Relaxed structures from a DFT study of the etch step *MoBr2 + *Br → MoBr3(g) (the Mo is an adatom, and takes Br from the terrace) on Mo(110) with 3.6 Br per nm² on its terrace

They can include metastable forms and reference structures, such as a clean host or a free molecule. Learned potentials proposed many of the starting structures, and made any amorphous part.

A slab (Br6Mo65), relaxed in r2SCAN+rVV10 with the first 32 atoms held:
71
Lattice="10.8912 0 0 -3.6304 10.2683 0 0 0 22.5" pbc="T T F"
Mo 0.908 1.284 6
Mo 3.63 1.284 6
Mo 6.353 1.284 6
Mo 9.076 1.284 6
Mo 0 3.851 6
Mo 2.723 3.851 6
Mo 5.446 3.851 6
Mo 8.168 3.851 6
Mo -0.908 6.418 6
Mo 1.815 6.418 6
Mo 4.538 6.418 6
Mo 7.261 6.418 6
Mo -1.815 8.985 6
Mo 0.908 8.985 6
Mo 3.63 8.985 6
Mo 6.353 8.985 6
Mo 0 0 8.223
Mo 2.723 0 8.223
Mo 5.446 0 8.223
Mo 8.168 0 8.223
Mo -0.908 2.567 8.223
Mo 1.815 2.567 8.223
Mo 4.538 2.567 8.223
Mo 7.261 2.567 8.223
Mo -1.815 5.134 8.223
Mo 0.908 5.134 8.223
Mo 3.63 5.134 8.223
Mo 6.353 5.134 8.223
Mo -2.723 7.701 8.223
Mo 0 7.701 8.223
Mo 2.723 7.701 8.223
Mo 5.446 7.701 8.223
Mo 3.618 1.258 10.411
Mo 6.355 1.292 10.44
Mo 2.741 3.841 10.44
Mo 5.447 3.855 10.446
Mo 1.799 6.403 10.433
Mo 7.271 6.437 10.443
Mo -1.817 8.992 10.445
Mo 6.345 8.979 10.441
Mo 0.909 1.286 10.465
Mo 9.078 1.303 10.451
Mo 0 3.845 10.458
Mo 8.162 3.865 10.47
Mo -0.917 6.405 10.452
Mo 4.548 6.419 10.47
Mo 0.911 8.978 10.461
Mo 3.628 8.983 10.466
Mo 2.713 0.003 12.596
Mo 5.397 0.004 12.598
Mo 8.115 0.001 12.592
Mo 1.808 2.543 12.594
Mo 4.519 2.548 12.623
Mo 9.923 2.618 12.638
Mo -1.746 5.097 12.619
Mo 0.894 5.164 12.576
Mo 0.064 7.697 12.591
Mo 2.759 7.677 12.616
Mo 5.461 7.699 12.617
Mo 8.107 7.747 12.589
Mo -3.584 10.235 12.6
Mo 7.315 2.501 12.686
Mo 6.304 5.098 12.692
Mo 3.565 5.154 12.651
Mo 5.278 3.738 14.535
Br 0.344 1.633 14.724
Br 7.97 6.169 14.722
Br 4.191 8.653 14.733
Br 0.319 9.342 14.741
Br 3.241 5.038 15.313
Br 7.283 2.443 15.365

A slab (Br6Mo65), relaxed in r2SCAN+rVV10 with the first 32 atoms held:
71
Lattice="10.8912 0 0 -3.6304 10.2683 0 0 0 22.5" pbc="T T F"
Mo 0.908 1.284 6
Mo 3.63 1.284 6
Mo 6.353 1.284 6
Mo 9.076 1.284 6
Mo 0 3.851 6
Mo 2.723 3.851 6
Mo 5.446 3.851 6
Mo 8.168 3.851 6
Mo -0.908 6.418 6
Mo 1.815 6.418 6
Mo 4.538 6.418 6
Mo 7.261 6.418 6
Mo -1.815 8.985 6
Mo 0.908 8.985 6
Mo 3.63 8.985 6
Mo 6.353 8.985 6
Mo 0 0 8.223
Mo 2.723 0 8.223
Mo 5.446 0 8.223
Mo 8.168 0 8.223
Mo -0.908 2.567 8.223
Mo 1.815 2.567 8.223
Mo 4.538 2.567 8.223
Mo 7.261 2.567 8.223
Mo -1.815 5.134 8.223
Mo 0.908 5.134 8.223
Mo 3.63 5.134 8.223
Mo 6.353 5.134 8.223
Mo -2.723 7.701 8.223
Mo 0 7.701 8.223
Mo 2.723 7.701 8.223
Mo 5.446 7.701 8.223
Mo 0.898 1.304 10.439
Mo 3.63 1.266 10.433
Mo 9.076 1.291 10.403
Mo -0.905 6.401 10.44
Mo 1.809 6.414 10.419
Mo 4.542 6.412 10.446
Mo 7.27 6.441 10.427
Mo 3.627 8.985 10.45
Mo 6.348 1.284 10.458
Mo 0.004 3.848 10.457
Mo 2.718 3.843 10.473
Mo 5.444 3.848 10.45
Mo 8.168 3.857 10.458
Mo -1.812 8.986 10.464
Mo 0.914 8.983 10.486
Mo 6.352 8.988 10.466
Mo 8.132 0.032 12.545
Mo 2.647 0.078 12.562
Mo 1.859 2.529 12.632
Mo 4.557 2.578 12.645
Mo 9.985 2.556 12.585
Mo 6.346 5.125 12.629
Mo 0.863 5.172 12.606
Mo 9.029 5.158 12.594
Mo -2.669 7.645 12.57
Mo 0.034 7.659 12.644
Mo 2.794 7.67 12.57
Mo 5.476 7.716 12.647
Mo 7.218 10.263 12.625
Mo 7.33 2.534 12.664
Mo 3.589 5.2 12.661
Mo 1.789 10.246 12.711
Mo 5.465 3.86 14.533
Br 0.431 3.506 14.693
Br 7.089 8.578 14.741
Br 3.465 9.15 14.693
Br 0.006 9.347 14.739
Br 7.456 2.571 15.365
Br 3.568 5.275 15.366

A slab (Br6Mo65), relaxed in r2SCAN+rVV10 with the first 32 atoms held:
71
Lattice="10.8912 0 0 -3.6304 10.2683 0 0 0 22.5" pbc="T T F"
Mo 0.908 1.284 6
Mo 3.63 1.284 6
Mo 6.353 1.284 6
Mo 9.076 1.284 6
Mo 0 3.851 6
Mo 2.723 3.851 6
Mo 5.446 3.851 6
Mo 8.168 3.851 6
Mo -0.908 6.418 6
Mo 1.815 6.418 6
Mo 4.538 6.418 6
Mo 7.261 6.418 6
Mo -1.815 8.985 6
Mo 0.908 8.985 6
Mo 3.63 8.985 6
Mo 6.353 8.985 6
Mo 0 0 8.223
Mo 2.723 0 8.223
Mo 5.446 0 8.223
Mo 8.168 0 8.223
Mo -0.908 2.567 8.223
Mo 1.815 2.567 8.223
Mo 4.538 2.567 8.223
Mo 7.261 2.567 8.223
Mo -1.815 5.134 8.223
Mo 0.908 5.134 8.223
Mo 3.63 5.134 8.223
Mo 6.353 5.134 8.223
Mo -2.723 7.701 8.223
Mo 0 7.701 8.223
Mo 2.723 7.701 8.223
Mo 5.446 7.701 8.223
Mo 0.913 1.295 10.444
Mo 3.616 1.27 10.425
Mo 6.343 1.295 10.439
Mo 9.064 1.274 10.448
Mo 8.161 3.842 10.436
Mo 5.444 3.851 10.444
Mo 4.544 6.405 10.431
Mo 7.276 6.44 10.418
Mo 2.722 3.844 10.467
Mo -0.001 3.851 10.465
Mo -0.913 6.414 10.458
Mo 1.811 6.438 10.46
Mo -1.8 8.982 10.473
Mo 0.923 8.985 10.458
Mo 3.636 8.987 10.465
Mo 6.355 8.978 10.456
Mo 2.663 0.046 12.57
Mo 8.126 0.039 12.599
Mo 1.854 2.515 12.64
Mo -0.919 2.625 12.593
Mo 4.55 2.566 12.639
Mo 0.926 5.096 12.602
Mo 6.345 5.13 12.612
Mo 9.057 5.16 12.586
Mo -2.726 7.713 12.604
Mo 2.777 7.66 12.597
Mo 5.455 7.713 12.593
Mo -3.605 10.232 12.604
Mo 1.8 10.266 12.6
Mo 7.326 2.533 12.669
Mo 3.597 5.189 12.673
Mo 0.006 7.673 12.704
Mo 5.452 3.851 14.52
Br 0.51 3.41 14.728
Br 1.578 8.679 14.727
Br 5.824 9.363 14.715
Br -1.586 6.732 14.764
Br 7.403 2.485 15.347
Br 3.597 5.328 15.361

A slab (Br3Mo64), relaxed in r2SCAN+rVV10 with the first 32 atoms held:
67
Lattice="10.8912 0 0 -3.6304 10.2683 0 0 0 22.5" pbc="T T F"
Mo 0.908 1.284 6
Mo 3.63 1.284 6
Mo 6.353 1.284 6
Mo 9.076 1.284 6
Mo 0 3.851 6
Mo 2.723 3.851 6
Mo 5.446 3.851 6
Mo 8.168 3.851 6
Mo -0.908 6.418 6
Mo 1.815 6.418 6
Mo 4.538 6.418 6
Mo 7.261 6.418 6
Mo -1.815 8.985 6
Mo 0.908 8.985 6
Mo 3.63 8.985 6
Mo 6.353 8.985 6
Mo 0 0 8.223
Mo 2.723 0 8.223
Mo 5.446 0 8.223
Mo 8.168 0 8.223
Mo -0.908 2.567 8.223
Mo 1.815 2.567 8.223
Mo 4.538 2.567 8.223
Mo 7.261 2.567 8.223
Mo -1.815 5.134 8.223
Mo 0.908 5.134 8.223
Mo 3.63 5.134 8.223
Mo 6.353 5.134 8.223
Mo -2.723 7.701 8.223
Mo 0 7.701 8.223
Mo 2.723 7.701 8.223
Mo 5.446 7.701 8.223
Mo 0.906 1.306 10.446
Mo 6.357 1.302 10.432
Mo 9.065 1.271 10.438
Mo 5.447 3.849 10.449
Mo -0.924 6.41 10.432
Mo 4.519 6.409 10.437
Mo 3.633 1.283 10.456
Mo 8.173 3.848 10.453
Mo 0.005 3.851 10.463
Mo 2.718 3.854 10.462
Mo 1.811 6.441 10.451
Mo 7.256 6.426 10.465
Mo -1.818 8.985 10.462
Mo 0.912 8.98 10.455
Mo 3.623 8.982 10.471
Mo 6.357 8.981 10.457
Mo 2.673 0.047 12.575
Mo 5.428 0.015 12.613
Mo 8.124 0.052 12.569
Mo 1.874 2.536 12.632
Mo 4.529 2.568 12.587
Mo 7.27 2.574 12.587
Mo 9.954 2.571 12.607
Mo 0.879 5.136 12.584
Mo 3.639 5.126 12.571
Mo 6.353 5.118 12.577
Mo 9.013 5.173 12.59
Mo -2.646 7.662 12.641
Mo -0.032 7.709 12.612
Mo 2.802 7.665 12.629
Mo 5.402 7.727 12.619
Mo 7.237 10.265 12.598
Br 0.499 3.484 14.702
Br 1.429 8.613 14.694
Br 6.875 8.612 14.705

A slab (Br6Mo65), relaxed in r2SCAN+rVV10 with the first 32 atoms held:
71
Lattice="10.8912 0 0 -3.6304 10.2683 0 0 0 22.5" pbc="T T F"
Mo 0.908 1.284 6
Mo 3.63 1.284 6
Mo 6.353 1.284 6
Mo 9.076 1.284 6
Mo 0 3.851 6
Mo 2.723 3.851 6
Mo 5.446 3.851 6
Mo 8.168 3.851 6
Mo -0.908 6.418 6
Mo 1.815 6.418 6
Mo 4.538 6.418 6
Mo 7.261 6.418 6
Mo -1.815 8.985 6
Mo 0.908 8.985 6
Mo 3.63 8.985 6
Mo 6.353 8.985 6
Mo 0 0 8.223
Mo 2.723 0 8.223
Mo 5.446 0 8.223
Mo 8.168 0 8.223
Mo -0.908 2.567 8.223
Mo 1.815 2.567 8.223
Mo 4.538 2.567 8.223
Mo 7.261 2.567 8.223
Mo -1.815 5.134 8.223
Mo 0.908 5.134 8.223
Mo 3.63 5.134 8.223
Mo 6.353 5.134 8.223
Mo -2.723 7.701 8.223
Mo 0 7.701 8.223
Mo 2.723 7.701 8.223
Mo 5.446 7.701 8.223
Mo 0.919 1.292 10.446
Mo 6.357 1.296 10.447
Mo 0.004 3.845 10.427
Mo 5.459 3.862 10.449
Mo 1.826 6.396 10.449
Mo 4.517 6.429 10.444
Mo -1.816 8.967 10.433
Mo 3.629 8.999 10.403
Mo 3.644 1.279 10.467
Mo 9.083 1.286 10.464
Mo 2.702 3.833 10.468
Mo 8.161 3.851 10.463
Mo -0.91 6.412 10.464
Mo 7.259 6.413 10.462
Mo 0.917 8.99 10.453
Mo 6.357 8.98 10.463
Mo 8.147 0.048 12.556
Mo -0.852 2.522 12.596
Mo 4.588 2.488 12.592
Mo 7.188 2.611 12.641
Mo 6.382 5.104 12.634
Mo 9.039 5.167 12.6
Mo -2.697 7.689 12.627
Mo -0.04 7.696 12.587
Mo 2.77 7.751 12.64
Mo 5.469 7.757 12.565
Mo -3.595 10.23 12.587
Mo -0.886 10.242 12.586
Mo 1.744 2.578 12.653
Mo 0.941 5.08 12.672
Mo 3.64 5.134 12.651
Mo 1.834 10.221 12.66
Mo 2.303 6.204 14.508
Br 3.127 1.611 14.704
Br 8.547 1.704 14.704
Br 6.927 8.602 14.748
Br -0.336 6.101 14.884
Br 4.754 5.35 15.098
Br 2.321 8.968 15.068

A slab (Br6Mo65), relaxed in r2SCAN+rVV10 with the first 32 atoms held:
71
Lattice="10.8912 0 0 -3.6304 10.2683 0 0 0 22.5" pbc="T T F"
Mo 0.908 1.284 6
Mo 3.63 1.284 6
Mo 6.353 1.284 6
Mo 9.076 1.284 6
Mo 0 3.851 6
Mo 2.723 3.851 6
Mo 5.446 3.851 6
Mo 8.168 3.851 6
Mo -0.908 6.418 6
Mo 1.815 6.418 6
Mo 4.538 6.418 6
Mo 7.261 6.418 6
Mo -1.815 8.985 6
Mo 0.908 8.985 6
Mo 3.63 8.985 6
Mo 6.353 8.985 6
Mo 0 0 8.223
Mo 2.723 0 8.223
Mo 5.446 0 8.223
Mo 8.168 0 8.223
Mo -0.908 2.567 8.223
Mo 1.815 2.567 8.223
Mo 4.538 2.567 8.223
Mo 7.261 2.567 8.223
Mo -1.815 5.134 8.223
Mo 0.908 5.134 8.223
Mo 3.63 5.134 8.223
Mo 6.353 5.134 8.223
Mo -2.723 7.701 8.223
Mo 0 7.701 8.223
Mo 2.723 7.701 8.223
Mo 5.446 7.701 8.223
Mo 0.929 1.283 10.441
Mo 6.341 1.288 10.41
Mo 5.457 3.858 10.442
Mo 4.53 6.418 10.442
Mo -1.819 8.97 10.426
Mo 3.637 9.02 10.429
Mo 3.643 1.276 10.464
Mo 9.085 1.288 10.469
Mo -0.016 3.846 10.461
Mo 2.7 3.832 10.459
Mo 8.158 3.858 10.468
Mo -0.898 6.42 10.457
Mo 1.824 6.397 10.453
Mo 7.267 6.414 10.455
Mo 0.912 8.993 10.46
Mo 6.357 8.981 10.457
Mo 8.127 0.059 12.549
Mo -0.823 2.528 12.599
Mo 4.601 2.494 12.573
Mo 1.758 2.594 12.646
Mo 7.215 2.57 12.596
Mo 3.633 5.121 12.642
Mo 6.309 5.169 12.648
Mo -2.686 7.674 12.573
Mo -0.054 7.701 12.602
Mo 2.738 7.747 12.617
Mo 5.507 7.707 12.592
Mo -3.615 10.247 12.603
Mo -0.925 10.233 12.598
Mo 0.968 5.101 12.69
Mo 9.013 5.147 12.653
Mo 1.843 10.215 12.679
Mo 2.376 6.26 14.522
Br 3.156 1.611 14.69
Br 8.63 3.313 14.704
Br 5.845 9.424 14.69
Br -0.205 6.222 14.935
Br 4.84 5.449 15.081
Br 2.262 8.996 15.083

A slab (Br6Mo65), relaxed in r2SCAN+rVV10 with the first 32 atoms held:
71
Lattice="10.8912 0 0 -3.6304 10.2683 0 0 0 22.5" pbc="T T F"
Mo 0.908 1.284 6
Mo 3.63 1.284 6
Mo 6.353 1.284 6
Mo 9.076 1.284 6
Mo 0 3.851 6
Mo 2.723 3.851 6
Mo 5.446 3.851 6
Mo 8.168 3.851 6
Mo -0.908 6.418 6
Mo 1.815 6.418 6
Mo 4.538 6.418 6
Mo 7.261 6.418 6
Mo -1.815 8.985 6
Mo 0.908 8.985 6
Mo 3.63 8.985 6
Mo 6.353 8.985 6
Mo 0 0 8.223
Mo 2.723 0 8.223
Mo 5.446 0 8.223
Mo 8.168 0 8.223
Mo -0.908 2.567 8.223
Mo 1.815 2.567 8.223
Mo 4.538 2.567 8.223
Mo 7.261 2.567 8.223
Mo -1.815 5.134 8.223
Mo 0.908 5.134 8.223
Mo 3.63 5.134 8.223
Mo 6.353 5.134 8.223
Mo -2.723 7.701 8.223
Mo 0 7.701 8.223
Mo 2.723 7.701 8.223
Mo 5.446 7.701 8.223
Mo 6.36 1.293 10.43
Mo 2.732 3.833 10.422
Mo 8.181 3.835 10.433
Mo 4.551 6.453 10.407
Mo 3.612 8.978 10.424
Mo 0.885 1.269 10.455
Mo 3.613 1.273 10.457
Mo 9.062 1.295 10.456
Mo 0.015 3.857 10.456
Mo 5.46 3.857 10.467
Mo -0.91 6.411 10.459
Mo 1.796 6.428 10.466
Mo 7.273 6.414 10.47
Mo -1.807 8.966 10.473
Mo 0.908 8.994 10.46
Mo 6.352 8.994 10.458
Mo 2.701 0.047 12.615
Mo 8.155 0 12.563
Mo 4.603 2.531 12.648
Mo 9.916 2.621 12.612
Mo -1.762 5.099 12.617
Mo 6.411 5.13 12.559
Mo 3.575 5.165 12.58
Mo 2.721 7.699 12.588
Mo 5.397 7.676 12.576
Mo 8.11 7.755 12.608
Mo -3.61 10.215 12.596
Mo 1.825 10.236 12.584
Mo 1.808 2.607 12.68
Mo 7.23 2.553 12.667
Mo 0.979 5.083 12.65
Mo -0.022 7.677 12.69
Mo 3.375 3.631 14.501
Br 9.497 0.924 14.683
Br -1.613 6.717 14.733
Br 5.026 5.888 14.803
Br 1.553 8.653 14.755
Br 2.169 1.332 15.03
Br 5.836 2.377 15.071
